Relaxed structures: P-4m2 AlGaAs2(100) [zincblende (110)] on Ibam Na3AgO2(110)

3 cells of AlGaAs2(100) on 2 of Na3AgO2(110), with [001] along [001]; the film is strained by +2.8% and +0.5% in the plane and −1.0% along its normal. The learned potential PET-MAD placed the film on the substrate, for up to three pairs of terminations. DFT then relaxed up to 6 Å on each side of the interface, with the rest of the substrate held and the rest of the film rigid, and the same atoms of each slab alone.

The interface (20 Ag, 18 Al, 36 As, 18 Ga, 60 Na and 40 O atoms), relaxed in r2SCAN+rVV10:
192
Lattice="5.8319 0 0 0 12.0514 0 0 0 60.48" pbc="T T F"
Na 4.107 0.372 6.609
Na 1.192 6.398 6.609
O 5.536 1.925 7.101
O 2.62 7.951 7.101
Na 4.37 3.701 7.725
Na 1.454 9.727 7.725
Na 1.273 3.345 7.763
Na 4.189 9.371 7.763
O 0.104 5.243 8.289
O 3.02 11.269 8.289
Ag 2.864 1.202 8.938
Ag 5.78 7.227 8.938
Ag 5.754 1.171 8.988
Ag 2.838 7.196 8.988
O 2.88 3.207 9.521
O 5.796 9.233 9.521
Na 1.472 4.893 10.113
Na 4.392 4.91 10.107
Na 1.476 10.936 10.107
Na 4.388 10.919 10.113
O 0.014 0.518 10.965
O 2.93 6.544 10.965
Na 4.363 2.386 11.349
Na 1.447 8.412 11.349
Na 1.443 2.382 11.354
Na 4.359 8.408 11.354
O 5.826 4.226 11.79
O 2.91 10.252 11.79
Na 1.458 5.903 12.612
Na 4.374 5.903 12.612
Na 1.458 11.929 12.612
Na 4.374 11.929 12.612
O 2.916 1.617 13.096
O 0 7.643 13.096
Ag 0 3.59 13.771
Ag 2.916 3.59 13.771
Ag 0 9.616 13.771
Ag 2.916 9.616 13.771
O 2.916 5.564 14.445
O 0 11.589 14.445
Na 1.458 1.278 14.929
Na 4.374 1.278 14.929
Na 1.458 7.303 14.929
Na 4.374 7.303 14.929
O 0 2.949 15.755
O 2.916 8.975 15.755
Na 1.458 4.799 16.183
Na 4.374 4.799 16.183
Na 1.458 10.825 16.183
Na 4.374 10.825 16.183
O 2.916 0.623 16.612
O 0 6.649 16.612
Na 1.458 2.295 17.438
Na 4.374 2.295 17.438
Na 1.458 8.32 17.438
Na 4.374 8.32 17.438
O 2.916 4.035 17.922
O 0 10.06 17.922
Ag 0 6.008 18.596
Ag 2.916 6.008 18.596
Ag 0 12.034 18.596
Ag 2.916 12.034 18.596
O 0 1.955 19.271
O 2.916 7.981 19.271
Na 1.458 3.695 19.755
Na 4.374 3.695 19.755
Na 1.458 9.721 19.755
Na 4.374 9.721 19.755
O 0 5.367 20.581
O 2.916 11.392 20.581
Na 1.458 1.191 21.009
Na 4.374 1.191 21.009
Na 1.458 7.217 21.009
Na 4.374 7.217 21.009
O 2.916 3.041 21.438
O 0 9.067 21.438
Na 1.458 4.712 22.264
Na 4.374 4.712 22.264
Na 1.458 10.738 22.264
Na 4.374 10.738 22.264
O 0 0.426 22.748
O 2.916 6.452 22.748
Ag 0 2.4 23.422
Ag 2.916 2.4 23.422
Ag 0 8.425 23.422
Ag 2.916 8.425 23.422
O 0 4.373 24.097
O 2.916 10.398 24.097
Na 1.458 0.087 24.581
Na 4.374 0.087 24.581
Na 1.458 6.113 24.581
Na 4.374 6.113 24.581
O 2.861 1.747 25.415
O 0.048 7.793 25.38
Na 1.452 3.591 25.842
Na 4.354 3.563 25.842
Na 4.404 9.632 25.8
Na 1.464 9.685 25.864
O 2.982 5.423 26.277
O 5.785 11.454 26.354
Na 1.616 7.194 26.908
Na 4.202 0.992 27.111
Na 1.321 1.079 27.143
Na 4.627 7.195 27.18
O 3.05 8.856 27.435
O 5.641 2.72 27.684
Ag 0.01 4.722 28.166
Ag 2.896 4.862 28.283
Ag 2.82 10.702 28.322
Ag 5.613 10.941 28.477
O 0.477 6.652 28.73
O 2.592 0.636 29.009
Na 2.699 7.618 29.295
Na 4.028 2.4 29.372
Na 1.226 2.409 29.681
Na 0.133 8.429 30.082
O 2.626 4.234 30.313
Na 0.766 5.487 30.701
O 2.132 9.152 30.692
Na 1.771 11.373 30.791
As 4.848 10.794 31.736
Al 3.429 4.622 31.815
As 5.088 2.803 31.926
As 4.531 6.828 31.971
Al 3.165 8.883 32.01
Al 3.883 0.827 32.45
As 1.881 4.825 33.819
As 1.893 0.753 33.883
Ga 0.282 6.794 33.858
Ga 0.381 10.768 33.864
Ga 0.511 2.828 34.005
As 1.779 8.784 34.003
Al 3.338 0.763 35.914
As 4.767 2.785 35.898
Al 3.301 4.81 35.857
As 4.762 6.791 35.914
Al 3.311 8.795 35.907
As 4.766 10.817 35.875
As 1.852 0.768 37.873
Ga 0.399 2.78 37.874
As 1.852 4.785 37.873
Ga 0.399 6.797 37.874
As 1.852 8.802 37.873
Ga 0.399 10.814 37.874
Al 3.316 0.785 39.851
As 4.756 2.796 39.85
Al 3.316 4.803 39.851
As 4.756 6.813 39.85
Al 3.316 8.82 39.851
As 4.756 10.83 39.85
As 1.852 0.768 41.828
Ga 0.399 2.78 41.828
As 1.852 4.785 41.828
Ga 0.399 6.797 41.828
As 1.852 8.802 41.828
Ga 0.399 10.814 41.828
Al 3.316 0.785 43.805
As 4.756 2.796 43.805
Al 3.316 4.803 43.805
As 4.756 6.813 43.805
Al 3.316 8.82 43.805
As 4.756 10.83 43.805
As 1.852 0.768 45.782
Ga 0.399 2.78 45.782
As 1.852 4.785 45.782
Ga 0.399 6.797 45.782
As 1.852 8.802 45.782
Ga 0.399 10.814 45.782
Al 3.316 0.785 47.759
As 4.756 2.796 47.759
Al 3.316 4.803 47.759
As 4.756 6.813 47.759
Al 3.316 8.82 47.759
As 4.756 10.83 47.759
Ga 0.412 2.794 49.716
Ga 0.412 6.811 49.716
Ga 0.412 10.828 49.716
As 1.875 0.785 49.753
As 1.875 4.802 49.753
As 1.875 8.819 49.753
As 4.742 2.797 51.698
As 4.742 6.814 51.698
As 4.742 10.832 51.698
Al 3.304 0.789 51.8
Al 3.304 4.806 51.8
Al 3.304 8.823 51.8
Ga 0.817 2.8 53.207
Ga 0.817 6.817 53.207
Ga 0.817 10.834 53.207
As 1.991 0.792 53.888
As 1.991 4.81 53.888
As 1.991 8.827 53.888

The strained slab of P-4m2 AlGaAs2(100) [zincblende (110)] alone (18 Al, 36 As and 18 Ga atoms), relaxed in r2SCAN+rVV10:
72
Lattice="5.8319 0 0 0 12.0514 0 0 0 35.84" pbc="T T F"
As 4.916 2.773 6.849
As 4.916 6.79 6.85
As 4.916 10.807 6.849
Al 3.723 0.765 7.495
Al 3.723 4.782 7.495
Al 3.723 8.799 7.495
Ga 0.385 2.773 8.95
Ga 0.385 6.79 8.95
Ga 0.385 10.807 8.95
As 1.837 0.764 9.025
As 1.837 4.781 9.025
As 1.836 8.798 9.025
Al 3.326 0.763 11.008
As 4.778 2.772 10.989
Al 3.326 4.78 11.008
As 4.778 6.789 10.989
Al 3.326 8.798 11.008
As 4.778 10.806 10.989
As 1.852 0.754 12.976
Ga 0.4 2.767 12.976
As 1.852 4.771 12.976
Ga 0.4 6.784 12.976
As 1.852 8.789 12.976
Ga 0.4 10.801 12.976
Al 3.316 0.772 14.953
As 4.756 2.783 14.952
Al 3.316 4.789 14.953
As 4.756 6.8 14.952
Al 3.316 8.806 14.953
As 4.756 10.817 14.952
As 1.852 0.754 16.93
Ga 0.4 2.767 16.93
As 1.852 4.771 16.93
Ga 0.4 6.784 16.93
As 1.852 8.789 16.93
Ga 0.4 10.801 16.93
Al 3.316 0.772 18.907
As 4.756 2.783 18.907
Al 3.316 4.789 18.907
As 4.756 6.8 18.907
Al 3.316 8.806 18.907
As 4.756 10.817 18.907
As 1.852 0.754 20.884
Ga 0.4 2.767 20.884
As 1.852 4.771 20.884
Ga 0.4 6.784 20.884
As 1.852 8.789 20.884
Ga 0.4 10.801 20.884
Al 3.316 0.772 22.861
As 4.756 2.783 22.861
Al 3.316 4.789 22.861
As 4.756 6.8 22.861
Al 3.316 8.806 22.861
As 4.756 10.817 22.861
Ga 0.412 2.78 24.818
Ga 0.412 6.798 24.818
Ga 0.412 10.815 24.818
As 1.875 0.771 24.855
As 1.875 4.788 24.855
As 1.875 8.806 24.855
As 4.742 2.784 26.8
As 4.742 6.801 26.8
As 4.742 10.818 26.8
Al 3.304 0.776 26.902
Al 3.304 4.793 26.902
Al 3.304 8.81 26.902
Ga 0.817 2.786 28.309
Ga 0.817 6.803 28.309
Ga 0.817 10.821 28.309
As 1.992 0.779 28.991
As 1.992 4.796 28.991
As 1.992 8.813 28.991

The interface (20 Ag, 18 Al, 36 As, 18 Ga, 60 Na and 40 O atoms), relaxed in r2SCAN+rVV10:
192
Lattice="5.8319 0 0 0 12.0514 0 0 0 61.44" pbc="T T F"
Na 4.107 0.372 6.913
Na 1.192 6.398 6.913
O 5.536 1.925 7.404
O 2.62 7.951 7.404
Na 4.37 3.701 8.028
Na 1.454 9.727 8.028
Na 1.273 3.345 8.067
Na 4.189 9.371 8.067
O 0.104 5.243 8.593
O 3.02 11.269 8.593
Ag 2.864 1.202 9.242
Ag 5.78 7.227 9.242
Ag 5.754 1.171 9.291
Ag 2.838 7.196 9.291
O 2.88 3.207 9.825
O 5.796 9.233 9.825
Na 1.472 4.893 10.417
Na 4.392 4.91 10.411
Na 1.476 10.936 10.411
Na 4.388 10.919 10.417
O 0.014 0.518 11.268
O 2.93 6.544 11.268
Na 1.443 2.382 11.658
Na 4.363 2.386 11.653
Na 1.447 8.412 11.653
Na 4.359 8.408 11.658
O 5.826 4.226 12.094
O 2.91 10.252 12.094
Na 1.458 5.903 12.916
Na 4.374 5.903 12.916
Na 1.458 11.929 12.916
Na 4.374 11.929 12.916
O 2.916 1.617 13.4
O 0 7.643 13.4
Ag 0 3.59 14.074
Ag 2.916 3.59 14.074
Ag 0 9.616 14.074
Ag 2.916 9.616 14.074
O 2.916 5.564 14.749
O 0 11.589 14.749
Na 1.458 1.278 15.233
Na 4.374 1.278 15.233
Na 1.458 7.303 15.233
Na 4.374 7.303 15.233
O 0 2.949 16.058
O 2.916 8.975 16.058
Na 1.458 4.799 16.487
Na 4.374 4.799 16.487
Na 1.458 10.825 16.487
Na 4.374 10.825 16.487
O 2.916 0.623 16.916
O 0 6.649 16.916
Na 1.458 2.295 17.742
Na 4.374 2.295 17.742
Na 1.458 8.32 17.742
Na 4.374 8.32 17.742
O 2.916 4.035 18.226
O 0 10.06 18.226
Ag 0 6.008 18.9
Ag 2.916 6.008 18.9
Ag 0 12.034 18.9
Ag 2.916 12.034 18.9
O 0 1.955 19.575
O 2.916 7.981 19.575
Na 1.458 3.695 20.059
Na 4.374 3.695 20.059
Na 1.458 9.721 20.059
Na 4.374 9.721 20.059
O 0 5.367 20.884
O 2.916 11.392 20.884
Na 1.458 1.191 21.313
Na 4.374 1.191 21.313
Na 1.458 7.217 21.313
Na 4.374 7.217 21.313
O 2.916 3.041 21.742
O 0 9.067 21.742
Na 1.458 4.712 22.568
Na 4.374 4.712 22.568
Na 1.458 10.738 22.568
Na 4.374 10.738 22.568
O 0 0.426 23.051
O 2.916 6.452 23.051
Ag 0 2.4 23.726
Ag 2.916 2.4 23.726
Ag 0 8.425 23.726
Ag 2.916 8.425 23.726
O 0 4.373 24.401
O 2.916 10.398 24.401
Na 1.458 0.087 24.884
Na 4.374 0.087 24.884
Na 1.458 6.113 24.884
Na 4.374 6.113 24.884
O 2.928 1.782 25.707
O 5.829 7.769 25.703
Na 4.353 9.622 26.12
Na 1.504 3.603 26.189
Na 4.405 3.611 26.186
Na 1.447 9.613 26.16
O 5.814 11.497 26.457
O 2.931 5.421 26.701
Na 1.443 1.051 27.367
Na 4.359 1.11 27.374
Na 4.362 7.155 27.394
Na 1.439 7.096 27.45
O 0.104 2.776 28.033
O 2.861 8.791 27.978
Ag 5.742 10.815 28.399
Ag 2.913 10.807 28.528
Ag 0.131 4.767 28.59
Ag 3.175 4.866 28.755
O 2.861 0.759 29.115
O 5.728 6.752 29.173
Na 1.837 2.636 29.687
Na 4.317 8.564 29.776
Na 4.623 1.954 29.923
Na 1.28 8.472 29.859
O 5.7 10.179 30.308
Na 1.348 11.788 30.604
O 3.834 3.929 30.69
Na 5.251 5.719 31.097
Ga 3.281 3.862 32.438
As 1.97 1.779 32.545
As 2.014 5.987 32.482
As 2.119 9.838 32.555
Ga 3.297 11.874 33.124
Ga 3.256 7.872 33.268
As 4.996 3.882 34.412
Al 0.667 1.929 34.582
Al 0.72 5.81 34.562
Al 0.696 9.894 34.558
As 5.158 7.849 34.695
As 5.128 11.925 34.665
Ga 3.645 3.874 36.512
As 2.145 1.89 36.57
As 2.15 5.85 36.575
Ga 3.571 7.878 36.618
As 2.137 9.898 36.574
Ga 3.573 11.913 36.606
Al 0.681 1.86 38.553
As 5.072 3.867 38.553
Al 0.681 5.877 38.553
As 5.072 7.884 38.553
Al 0.681 9.895 38.553
As 5.072 11.901 38.553
As 2.144 1.878 40.53
Ga 3.597 3.883 40.53
As 2.144 5.895 40.53
Ga 3.597 7.9 40.53
As 2.144 9.912 40.53
Ga 3.597 11.917 40.53
Al 0.681 1.86 42.507
As 5.072 3.867 42.507
Al 0.681 5.877 42.507
As 5.072 7.884 42.507
Al 0.681 9.895 42.507
As 5.072 11.901 42.507
As 2.144 1.878 44.484
Ga 3.597 3.883 44.484
As 2.144 5.895 44.484
Ga 3.597 7.9 44.484
As 2.144 9.912 44.484
Ga 3.597 11.917 44.484
Al 0.681 1.86 46.461
As 5.072 3.867 46.461
Al 0.681 5.877 46.461
As 5.072 7.884 46.461
Al 0.681 9.895 46.461
As 5.072 11.901 46.461
As 2.144 1.878 48.438
Ga 3.597 3.883 48.438
As 2.144 5.895 48.438
Ga 3.597 7.9 48.438
As 2.144 9.912 48.438
Ga 3.597 11.917 48.438
Al 0.669 1.877 50.405
As 5.049 3.885 50.425
Al 0.669 5.894 50.405
As 5.049 7.902 50.425
Al 0.669 9.911 50.405
As 5.049 11.919 50.425
As 2.162 1.872 52.388
As 2.162 5.889 52.388
As 2.162 9.906 52.388
Ga 3.614 3.88 52.464
Ga 3.614 7.898 52.464
Ga 3.614 11.915 52.464
Al 0.275 1.872 53.92
Al 0.275 5.889 53.92
Al 0.275 9.906 53.92
As 4.915 3.878 54.567
As 4.915 7.895 54.567
As 4.915 11.912 54.567

The strained slab of P-4m2 AlGaAs2(100) [zincblende (110)] alone (18 Al, 36 As and 18 Ga atoms), relaxed in r2SCAN+rVV10:
72
Lattice="5.8319 0 0 0 12.0514 0 0 0 35.84" pbc="T T F"
As 2.005 1.857 6.848
As 2.005 5.874 6.848
As 2.005 9.891 6.848
Ga 3.182 3.867 7.531
Ga 3.182 7.884 7.531
Ga 3.182 11.901 7.531
Al 0.694 1.86 8.938
Al 0.694 5.877 8.938
Al 0.694 9.894 8.938
As 5.087 3.868 9.04
As 5.087 7.885 9.04
As 5.087 11.903 9.04
As 2.123 1.864 10.984
Ga 3.586 3.872 11.021
As 2.123 5.881 10.984
Ga 3.586 7.889 11.021
As 2.123 9.898 10.984
Ga 3.586 11.906 11.021
Al 0.683 1.863 12.979
As 5.074 3.87 12.978
Al 0.683 5.88 12.979
As 5.074 7.887 12.978
Al 0.683 9.898 12.979
As 5.074 11.904 12.978
As 2.146 1.881 14.956
Ga 3.599 3.886 14.956
As 2.146 5.898 14.956
Ga 3.599 7.903 14.956
As 2.146 9.915 14.956
Ga 3.599 11.92 14.956
Al 0.683 1.863 16.933
As 5.074 3.87 16.933
Al 0.683 5.88 16.933
As 5.074 7.887 16.933
Al 0.683 9.898 16.933
As 5.074 11.904 16.933
As 2.146 1.881 18.91
Ga 3.599 3.886 18.91
As 2.146 5.898 18.91
Ga 3.599 7.903 18.91
As 2.146 9.915 18.91
Ga 3.599 11.92 18.91
Al 0.683 1.863 20.887
As 5.074 3.87 20.887
Al 0.683 5.88 20.887
As 5.074 7.887 20.887
Al 0.683 9.898 20.887
As 5.074 11.904 20.887
As 2.146 1.881 22.864
Ga 3.599 3.886 22.864
As 2.146 5.898 22.864
Ga 3.599 7.903 22.864
As 2.146 9.915 22.864
Ga 3.599 11.92 22.864
Al 0.671 1.879 24.831
Al 0.671 5.896 24.831
Al 0.671 9.914 24.831
As 5.051 3.888 24.851
As 5.051 7.905 24.851
As 5.051 11.922 24.851
As 2.164 1.875 26.814
As 2.164 5.892 26.814
As 2.164 9.909 26.814
Ga 3.616 3.883 26.89
Ga 3.616 7.901 26.89
Ga 3.616 11.918 26.89
Al 0.277 1.875 28.346
Al 0.277 5.892 28.346
Al 0.277 9.909 28.346
As 4.918 3.881 28.992
As 4.918 7.898 28.992
As 4.918 11.915 28.992
